Relaxed crystal structures

La6RhO12 (R-3), relaxed in r2SCAN:
{"group": "R-3", "cell": {"a": 10.286, "c": 9.934}, "sites": [["La", "18f", 0.0486, 0.2566, 0.6489], ["Rh", "3a", 0, 0, 0], ["O", "18f", 0.0381, 0.2281, 0.4052], ["O", "18f", 0.0428, 0.178, 0.894]]}

Cs6CdIn6Sn6 (R-3), relaxed in r2SCAN:
{"group": "R-3", "cell": {"a": 16.339, "c": 10.309}, "sites": [["Cs", "18f", 0.0499, 0.2748, 0.4429], ["Cd", "3a", 0, 0, 0], ["In", "18f", 0.1266, 0.1059, 0.2397], ["Sn", "18f", 0.0289, 0.1925, 0.0537]]}

Cs6CdTl6Pb6 (R-3), relaxed in r2SCAN:
{"group": "R-3", "cell": {"a": 16.485, "c": 10.338}, "sites": [["Cs", "18f", 0.0508, 0.2742, 0.4467], ["Cd", "3a", 0, 0, 0], ["Tl", "18f", 0.1268, 0.1092, 0.2472], ["Pb", "18f", 0.0233, 0.1953, 0.0557]]}

K6CdTl6Pb6 (R-3), relaxed in r2SCAN:
{"group": "R-3", "cell": {"a": 15.686, "c": 9.778}, "sites": [["K", "18f", 0.0533, 0.275, 0.4444], ["Cd", "3a", 0, 0, 0], ["Tl", "18f", 0.1313, 0.1166, 0.2614], ["Pb", "18f", 0.0148, 0.2016, 0.0585]]}

K6CdTl6Pb6 (R-3), relaxed in r2SCAN:
{"group": "R-3", "cell": {"a": 15.39, "c": 10.096}, "sites": [["K", "18f", -0.0155, 0.2404, 0.4371], ["Cd", "3a", 0, 0, 0], ["Tl", "18f", 0.1079, 0.1452, 0.2508], ["Pb", "18f", -0.0727, 0.1535, 0.0587]]}

Rb6ZnTl6Sn6 (R-3), relaxed in r2SCAN:
{"group": "R-3", "cell": {"a": 15.885, "c": 9.845}, "sites": [["Rb", "18f", 0.0503, 0.2795, 0.4418], ["Zn", "3a", 0, 0, 0], ["Tl", "18f", 0.1317, 0.1076, 0.2566], ["Sn", "18f", 0.0321, 0.1954, 0.0546]]}

Rb6MgTl6Sn6 (R-3), relaxed in r2SCAN:
{"group": "R-3", "cell": {"a": 16.006, "c": 9.878}, "sites": [["Rb", "18f", 0.0504, 0.2792, 0.4413], ["Mg", "3a", 0, 0, 0], ["Tl", "18f", 0.1318, 0.1084, 0.2573], ["Sn", "18f", 0.0314, 0.1967, 0.0547]]}

Rb6ZnTl6Ge6 (R-3), relaxed in PBEsol:
{"group": "R-3", "cell": {"a": 15.071, "c": 9.57}, "sites": [["Rb", "18f", 0.0369, 0.2744, 0.4274], ["Zn", "3a", 0, 0, 0], ["Tl", "18f", 0.1375, 0.1121, 0.2522], ["Ge", "18f", 0.0324, 0.1882, 0.0472]]}

Cs6ZnTl6Ge6 (R-3), relaxed in r2SCAN:
{"group": "R-3", "cell": {"a": 16.175, "c": 10.003}, "sites": [["Cs", "18f", -0.0674, 0.2143, 0.3964], ["Zn", "3a", 0, 0, 0], ["Tl", "18f", 0.1029, 0.1358, 0.2467], ["Ge", "18f", -0.045, 0.1321, 0.0456]]}

Cs6ZnTl6Sn6 (R-3), relaxed in PBEsol:
{"group": "R-3", "cell": {"a": 15.903, "c": 10.32}, "sites": [["Cs", "18f", -0.0386, 0.2256, 0.424], ["Zn", "3a", 0, 0, 0], ["Tl", "18f", 0.1028, 0.1378, 0.2426], ["Sn", "18f", -0.0597, 0.142, 0.0537]]}

Cs6HgTl6Ge6 (R-3), relaxed in PBEsol:
{"group": "R-3", "cell": {"a": 15.785, "c": 10.073}, "sites": [["Cs", "18f", -0.0573, 0.2176, 0.403], ["Hg", "3a", 0, 0, 0], ["Tl", "18f", 0.1097, 0.1429, 0.241], ["Ge", "18f", -0.0499, 0.1396, 0.0466]]}

Cs6ZnTl6Ge6 (R-3), relaxed in PBEsol:
{"group": "R-3", "cell": {"a": 15.893, "c": 9.843}, "sites": [["Cs", "18f", -0.0663, 0.2147, 0.3984], ["Zn", "3a", 0, 0, 0], ["Tl", "18f", 0.1035, 0.1369, 0.2485], ["Ge", "18f", -0.0463, 0.1338, 0.047]]}

Cs6CdTl6Ge6 (R-3), relaxed in PBEsol:
{"group": "R-3", "cell": {"a": 15.832, "c": 10.022}, "sites": [["Cs", "18f", -0.0592, 0.2167, 0.4021], ["Cd", "3a", 0, 0, 0], ["Tl", "18f", 0.1081, 0.1413, 0.2421], ["Ge", "18f", -0.0493, 0.139, 0.0466]]}

Cs6MgTl6Ge6 (R-3), relaxed in r2SCAN:
{"group": "R-3", "cell": {"a": 16.26, "c": 10.051}, "sites": [["Cs", "18f", -0.0661, 0.2134, 0.3977], ["Mg", "3a", 0, 0, 0], ["Tl", "18f", 0.1038, 0.1366, 0.2442], ["Ge", "18f", -0.0459, 0.1351, 0.0458]]}

Cs6ZnTl6Ge6 (Pa-3), relaxed in r2SCAN:
{"group": "Pa-3", "cell": {"a": 14.846}, "sites": [["Cs", "24d", 0.3332, -0.0985, 0.1836], ["Zn", "4a", 0, 0, 0], ["Tl", "24d", 0.2002, 0.0779, 0.0129], ["Ge", "24d", 0.1258, -0.1145, 0.042]]}

Cs6ZnTl6Ge6 (R-3m), relaxed in r2SCAN:
{"group": "R-3m", "cell": {"a": 10.607, "c": 25.108}, "sites": [["Cs", "18h", 0.1611, 0.8389, 0.2499], ["Zn", "3a", 0, 0, 0], ["Tl", "18h", 0.1038, 0.8962, 0.0997], ["Ge", "18h", 0.1419, 0.8581, 0.9842]]}
